Relaxed structures: Fm-3m LuN(100) on C2/c BiVO4(010)

5 cells of LuN(100) on 2 of BiVO4(010), with [031] along [100]; the film is strained by −2.9% and −3.1% in the plane and +1.1% along its normal. The learned potential PET-MAD placed the film on the substrate, for up to three pairs of terminations. DFT then relaxed up to 6 Å on each side of the interface, with the rest of the substrate held and the rest of the film rigid, and the same atoms of each slab alone.

The interface (16 Bi, 50 Lu, 50 N, 64 O and 16 V atoms), relaxed in r2SCAN+rVV10:
196
Lattice="-5.1087 5.1177 0 -5.112 -5.1177 0 0 0 60.48" pbc="T T F"
O -4.595 -1.139 7.328
O -8.204 1.145 7.323
O -3.094 1.145 7.323
O -4.593 3.979 7.328
Bi -6.381 -2.555 8.299
V -8.945 0.001 8.265
V -3.835 0.001 8.265
Bi -6.38 2.562 8.299
O -5.147 -4.286 9.171
O -7.616 -0.827 9.151
O -2.506 -0.827 9.151
O -5.145 0.831 9.171
O -5.132 -1.796 10.103
O -7.636 1.801 10.11
O -2.525 1.801 10.11
O -5.131 3.321 10.103
V -3.833 -2.56 11.006
Bi -6.386 -0.001 11.008
Bi -1.275 -0.001 11.008
V -3.831 2.557 11.006
O -8.263 -1.323 11.946
O -3.153 -1.323 11.946
O -4.519 -3.791 11.952
O -4.517 1.327 11.952
O -5.676 -1.288 13.054
O -7.1 1.288 13.054
O -1.99 1.288 13.054
O -5.674 3.829 13.054
V -6.389 -2.559 13.975
Bi -8.943 0 13.97
Bi -3.833 0 13.97
V -6.387 2.559 13.975
O -5.112 -3.282 14.892
O -7.666 -1.835 14.892
O -2.555 -1.835 14.892
O -5.11 1.835 14.892
O -5.111 -0.724 15.93
O -7.665 0.723 15.93
O -2.555 0.723 15.93
O -5.109 4.394 15.93
V -6.388 0 16.846
V -1.278 0 16.846
Bi -3.834 -2.559 16.851
Bi -3.832 2.559 16.851
O -5.676 -3.847 17.768
O -7.101 -1.271 17.768
O -1.991 -1.271 17.768
O -5.675 1.271 17.768
O -4.546 -1.271 18.836
O -8.23 1.271 18.836
O -3.12 1.271 18.836
O -4.544 3.847 18.836
Bi -6.389 -2.559 19.753
V -8.943 0 19.758
V -3.833 0 19.758
Bi -6.387 2.559 19.753
O -5.112 -4.394 20.674
O -7.666 -0.724 20.674
O -2.556 -0.723 20.674
O -5.11 0.723 20.674
O -5.111 -1.835 21.712
O -7.665 1.835 21.712
O -2.555 1.835 21.712
O -5.109 3.282 21.712
V -3.834 -2.559 22.628
Bi -6.388 0 22.633
Bi -1.278 0 22.633
V -3.832 2.559 22.628
O -4.547 -3.829 23.55
O -8.231 -1.288 23.55
O -3.12 -1.288 23.55
O -4.545 1.288 23.55
O -7.108 1.311 24.572
O -5.666 3.807 24.572
O -5.702 -1.274 24.752
O -1.963 1.274 24.752
Bi -3.833 -0.001 25.445
Bi -8.943 0 25.549
V -6.386 2.559 25.486
V -6.388 -2.559 25.676
O -2.547 -1.789 26.402
O -5.116 1.788 26.4
O -5.064 -3.259 26.594
O -7.711 -1.86 26.596
O -7.752 0.738 27.416
O -5.02 4.378 27.416
O -5.168 -0.775 27.784
O -2.495 0.772 27.783
Bi -3.659 -2.444 28.314
Bi -4.004 2.441 28.312
V -6.692 -0.217 28.459
V -0.972 0.213 28.459
O -5.202 -3.686 29.347
O -7.574 -1.436 29.347
O -1.337 -0.998 29.526
O -6.329 0.991 29.528
Lu -4.883 -3.105 31.72
Lu -7.899 -2.022 31.721
Lu -6.889 1.011 31.726
Lu -5.889 4.097 31.726
N -2.854 -2.077 31.828
Lu -3.835 -0.004 31.84
N -4.816 2.069 31.829
N -5.846 -1.035 31.887
N -8.945 -0.004 31.88
N -1.824 1.026 31.887
Lu -2.815 -2.067 34.139
Lu -5.886 -1.035 34.145
Lu -8.945 -0.004 34.132
N -3.835 -0.005 34.137
Lu -1.783 1.025 34.145
Lu -4.855 2.058 34.14
N -4.86 -3.081 34.171
N -7.922 -2.045 34.171
N -6.891 1.027 34.157
N -5.887 4.082 34.157
Lu -4.858 -3.075 36.537
Lu -7.924 -2.052 36.537
N -2.813 -2.052 36.537
N -5.879 -1.028 36.537
N -8.945 -0.005 36.537
Lu -3.835 -0.005 36.537
Lu -6.901 1.019 36.537
N -1.79 1.019 36.537
N -4.856 2.042 36.537
Lu -5.878 4.09 36.537
N -4.858 -3.075 38.921
N -7.924 -2.052 38.921
Lu -2.813 -2.052 38.921
Lu -5.879 -1.028 38.921
Lu -8.945 -0.005 38.921
N -3.835 -0.005 38.921
N -6.901 1.019 38.921
Lu -1.79 1.019 38.921
Lu -4.856 2.042 38.921
N -5.878 4.09 38.921
Lu -4.858 -3.075 41.305
Lu -7.924 -2.052 41.305
N -2.813 -2.052 41.305
N -5.879 -1.028 41.305
N -8.945 -0.005 41.305
Lu -3.835 -0.005 41.305
Lu -6.901 1.019 41.305
N -1.79 1.019 41.305
N -4.856 2.042 41.305
Lu -5.878 4.09 41.305
N -4.858 -3.075 43.69
N -7.924 -2.052 43.69
Lu -2.813 -2.052 43.69
Lu -5.879 -1.028 43.69
Lu -8.945 -0.005 43.69
N -3.835 -0.005 43.69
N -6.901 1.019 43.69
Lu -1.79 1.019 43.69
Lu -4.856 2.042 43.69
N -5.878 4.09 43.69
Lu -4.858 -3.075 46.074
Lu -7.924 -2.052 46.074
N -2.813 -2.052 46.074
N -5.879 -1.028 46.074
N -8.945 -0.005 46.074
Lu -3.835 -0.005 46.074
Lu -6.901 1.019 46.074
N -1.79 1.019 46.074
N -4.856 2.042 46.074
Lu -5.878 4.09 46.074
N -4.858 -3.075 48.458
N -7.924 -2.052 48.458
Lu -2.813 -2.052 48.458
Lu -5.879 -1.028 48.458
Lu -8.945 -0.005 48.458
N -3.835 -0.005 48.458
N -6.901 1.019 48.458
Lu -1.79 1.019 48.458
Lu -4.856 2.042 48.458
N -5.878 4.09 48.458
Lu -4.856 -3.075 50.821
Lu -7.922 -2.051 50.821
N -2.812 -2.049 50.837
N -5.878 -1.026 50.837
N -8.944 -0.002 50.837
Lu -3.833 -0.004 50.821
Lu -6.899 1.019 50.821
N -1.789 1.021 50.837
N -4.855 2.045 50.837
Lu -5.876 4.09 50.821
N -4.855 -3.072 53.144
N -7.921 -2.049 53.144
N -3.832 -0.002 53.144
N -6.898 1.022 53.144
N -5.875 4.092 53.144
Lu -2.812 -2.05 53.157
Lu -5.878 -1.027 53.157
Lu -8.944 -0.003 53.157
Lu -1.789 1.02 53.157
Lu -4.855 2.044 53.157

The strained slab of Fm-3m LuN(100) alone (50 Lu and 50 N atoms), relaxed in r2SCAN+rVV10:
100
Lattice="-5.1087 5.1177 0 -5.112 -5.1177 0 0 0 34.56" pbc="T T F"
Lu -4.859 -3.076 6.604
Lu -7.924 -2.053 6.604
N -2.814 -2.052 6.637
N -5.88 -1.029 6.637
N -8.946 -0.005 6.637
Lu -3.836 -0.006 6.604
Lu -6.901 1.018 6.604
N -1.791 1.018 6.637
N -4.857 2.042 6.637
Lu -5.878 4.089 6.604
N -4.859 -3.076 8.926
N -7.924 -2.053 8.926
Lu -2.814 -2.053 8.94
Lu -5.88 -1.029 8.94
Lu -8.946 -0.006 8.94
N -3.835 -0.006 8.926
N -6.901 1.018 8.926
Lu -1.791 1.018 8.94
Lu -4.857 2.041 8.94
N -5.878 4.089 8.926
Lu -4.859 -3.076 11.32
Lu -7.925 -2.053 11.32
N -2.814 -2.053 11.32
N -5.88 -1.029 11.32
N -8.946 -0.006 11.32
Lu -3.836 -0.006 11.32
Lu -6.901 1.018 11.32
N -1.791 1.018 11.32
N -4.857 2.041 11.32
Lu -5.878 4.088 11.32
N -4.859 -3.076 13.705
N -7.925 -2.053 13.705
Lu -2.814 -2.053 13.705
Lu -5.88 -1.029 13.705
Lu -8.946 -0.006 13.705
N -3.836 -0.006 13.705
N -6.901 1.018 13.705
Lu -1.791 1.018 13.705
Lu -4.857 2.041 13.705
N -5.878 4.088 13.705
Lu -4.859 -3.076 16.089
Lu -7.925 -2.053 16.089
N -2.814 -2.053 16.089
N -5.88 -1.029 16.089
N -8.946 -0.006 16.089
Lu -3.836 -0.006 16.089
Lu -6.901 1.018 16.089
N -1.791 1.018 16.089
N -4.857 2.041 16.089
Lu -5.878 4.088 16.089
N -4.859 -3.076 18.473
N -7.925 -2.053 18.473
Lu -2.814 -2.053 18.473
Lu -5.88 -1.029 18.473
Lu -8.946 -0.006 18.473
N -3.836 -0.006 18.473
N -6.901 1.018 18.473
Lu -1.791 1.018 18.473
Lu -4.857 2.041 18.473
N -5.878 4.088 18.473
Lu -4.859 -3.076 20.858
Lu -7.925 -2.053 20.858
N -2.814 -2.053 20.858
N -5.88 -1.029 20.858
N -8.946 -0.006 20.858
Lu -3.836 -0.006 20.858
Lu -6.901 1.018 20.858
N -1.791 1.018 20.858
N -4.857 2.041 20.858
Lu -5.878 4.088 20.858
N -4.859 -3.076 23.242
N -7.925 -2.053 23.242
Lu -2.814 -2.053 23.242
Lu -5.88 -1.029 23.242
Lu -8.946 -0.006 23.242
N -3.836 -0.006 23.242
N -6.901 1.018 23.242
Lu -1.791 1.018 23.242
Lu -4.857 2.041 23.242
N -5.878 4.088 23.242
Lu -4.857 -3.076 25.605
Lu -7.923 -2.053 25.605
N -2.813 -2.05 25.621
N -5.879 -1.027 25.621
N -8.945 -0.003 25.621
Lu -3.834 -0.006 25.605
Lu -6.9 1.018 25.605
N -1.79 1.02 25.621
N -4.856 2.044 25.621
Lu -5.877 4.089 25.605
N -4.856 -3.074 27.927
Lu -2.812 -2.051 27.94
N -7.922 -2.05 27.927
Lu -5.878 -1.028 27.94
Lu -8.944 -0.004 27.94
N -3.833 -0.003 27.927
N -6.899 1.021 27.927
Lu -1.789 1.019 27.94
Lu -4.855 2.043 27.94
N -5.876 4.091 27.927

The interface (16 Bi, 50 Lu, 50 N, 64 O and 16 V atoms), relaxed in r2SCAN+rVV10:
196
Lattice="-5.1087 5.1177 0 -5.112 -5.1177 0 0 0 60.48" pbc="T T F"
O -4.989 -1.79 7.342
O -7.814 1.825 7.313
O -2.704 1.825 7.313
O -4.987 3.327 7.342
V -3.837 -2.558 8.269
Bi -6.379 -0.02 8.3
Bi -1.269 -0.02 8.3
V -3.836 2.559 8.269
O -4.661 -3.889 9.155
O -8.112 -1.245 9.166
O -3.001 -1.245 9.166
O -4.659 1.229 9.155
O -5.63 -1.258 10.112
O -7.146 1.259 10.111
O -2.035 1.259 10.111
O -5.629 3.86 10.112
V -6.392 -2.56 11.011
Bi -8.941 0.001 11.014
Bi -3.83 0.001 11.014
V -6.391 2.558 11.011
O -5.154 -3.247 11.951
O -7.625 -1.872 11.956
O -2.515 -1.872 11.956
O -5.153 1.871 11.951
O -5.111 -0.724 13.043
O -7.665 0.723 13.043
O -2.555 0.723 13.043
O -5.109 4.394 13.043
Bi -3.834 -2.559 13.964
V -6.388 0 13.959
V -1.278 0 13.959
Bi -3.832 2.559 13.964
O -5.676 -3.847 14.881
O -7.101 -1.271 14.881
O -1.991 -1.271 14.881
O -5.675 1.271 14.881
O -4.546 -1.271 15.948
O -8.23 1.271 15.948
O -3.12 1.271 15.948
O -4.544 3.847 15.948
Bi -6.389 -2.559 16.865
V -8.943 0 16.87
V -3.833 0 16.87
Bi -6.387 2.559 16.865
O -5.112 -4.394 17.786
O -7.666 -0.724 17.786
O -2.556 -0.723 17.786
O -5.11 0.723 17.786
O -5.111 -1.835 18.825
O -7.665 1.835 18.825
O -2.555 1.835 18.825
O -5.109 3.282 18.825
V -3.834 -2.559 19.741
Bi -6.388 0 19.746
Bi -1.278 0 19.746
V -3.832 2.559 19.741
O -4.547 -3.829 20.663
O -8.231 -1.288 20.663
O -3.12 -1.288 20.663
O -4.545 1.288 20.663
O -5.676 -1.288 21.73
O -7.1 1.288 21.73
O -1.99 1.288 21.73
O -5.674 3.829 21.73
Bi -8.943 0 22.647
Bi -3.833 0 22.647
V -6.389 -2.559 22.652
V -6.387 2.559 22.652
O -5.112 -3.282 23.568
O -7.666 -1.835 23.568
O -2.555 -1.835 23.568
O -5.11 1.835 23.568
O -5.14 -0.726 24.574
O -7.638 0.727 24.573
O -2.564 0.69 24.752
O -5.102 4.427 24.752
Bi -3.834 2.559 25.449
V -6.39 0 25.488
Bi -3.835 -2.558 25.552
V -1.279 0 25.677
O -7.158 -1.266 26.405
O -5.624 1.268 26.406
O -5.699 -3.795 26.599
O -1.975 -1.323 26.598
O -4.573 -1.367 27.426
O -8.207 1.371 27.428
O -3.067 1.217 27.802
O -4.603 3.904 27.798
Bi -6.512 -2.386 28.32
Bi -6.272 2.388 28.32
V -3.627 -0.307 28.473
V -9.16 0.311 28.47
O -5.275 -3.925 29.357
O -2.405 -1.193 29.358
O -7.952 -0.052 29.54
O -4.839 0.052 29.539
Lu -5.863 -3.609 31.73
Lu -1.833 -1.512 31.73
Lu -4.862 -0.502 31.737
Lu -7.943 0.499 31.738
N -6.888 -1.578 31.841
N -5.917 1.574 31.841
N -3.848 -2.56 31.891
N -2.818 0.543 31.898
Lu -3.846 2.557 31.852
N -4.874 4.571 31.898
Lu -3.849 -2.561 34.143
N -3.847 2.557 34.148
N -5.887 -3.586 34.182
Lu -6.899 -1.539 34.15
N -1.81 -1.536 34.182
N -4.878 -0.504 34.168
N -7.928 0.5 34.168
Lu -2.819 0.503 34.156
Lu -5.907 1.535 34.15
Lu -4.875 4.611 34.156
Lu -5.893 -3.584 36.545
N -3.849 -2.561 36.545
N -6.915 -1.537 36.545
Lu -1.804 -1.537 36.545
Lu -4.87 -0.514 36.545
Lu -7.936 0.51 36.545
N -2.825 0.51 36.545
N -5.891 1.533 36.545
Lu -3.847 2.557 36.545
N -4.868 4.604 36.545
N -5.893 -3.584 38.93
Lu -3.849 -2.561 38.93
Lu -6.915 -1.537 38.93
N -1.804 -1.537 38.93
N -4.87 -0.514 38.93
N -7.936 0.51 38.93
Lu -2.825 0.51 38.93
Lu -5.891 1.533 38.93
N -3.847 2.557 38.93
Lu -4.868 4.604 38.93
Lu -5.893 -3.584 41.314
N -3.849 -2.561 41.314
N -6.915 -1.537 41.314
Lu -1.804 -1.537 41.314
Lu -4.87 -0.514 41.314
Lu -7.936 0.51 41.314
N -2.825 0.51 41.314
N -5.891 1.533 41.314
Lu -3.847 2.557 41.314
N -4.868 4.604 41.314
N -5.893 -3.584 43.698
Lu -3.849 -2.561 43.698
Lu -6.915 -1.537 43.698
N -1.804 -1.537 43.698
N -4.87 -0.514 43.698
N -7.936 0.51 43.698
Lu -2.825 0.51 43.698
Lu -5.891 1.533 43.698
N -3.847 2.557 43.698
Lu -4.868 4.604 43.698
Lu -5.893 -3.584 46.083
N -3.849 -2.561 46.083
N -6.915 -1.537 46.083
Lu -1.804 -1.537 46.083
Lu -4.87 -0.514 46.083
Lu -7.936 0.51 46.083
N -2.825 0.51 46.083
N -5.891 1.533 46.083
Lu -3.847 2.557 46.083
N -4.868 4.604 46.083
N -5.893 -3.584 48.467
Lu -3.849 -2.561 48.467
Lu -6.915 -1.537 48.467
N -1.804 -1.537 48.467
N -4.87 -0.514 48.467
N -7.936 0.51 48.467
Lu -2.825 0.51 48.467
Lu -5.891 1.533 48.467
N -3.847 2.557 48.467
Lu -4.868 4.604 48.467
Lu -5.892 -3.584 50.83
N -3.848 -2.558 50.846
N -6.913 -1.535 50.846
Lu -1.803 -1.537 50.83
Lu -4.869 -0.514 50.83
Lu -7.935 0.51 50.83
N -2.825 0.512 50.846
N -5.89 1.536 50.846
Lu -3.846 2.557 50.83
N -4.867 4.606 50.846
N -5.89 -3.582 53.152
Lu -3.847 -2.559 53.165
Lu -6.913 -1.536 53.165
N -1.801 -1.535 53.152
N -4.867 -0.511 53.152
N -7.933 0.512 53.152
Lu -2.824 0.511 53.165
Lu -5.89 1.535 53.165
N -3.844 2.56 53.152
Lu -4.867 4.605 53.165
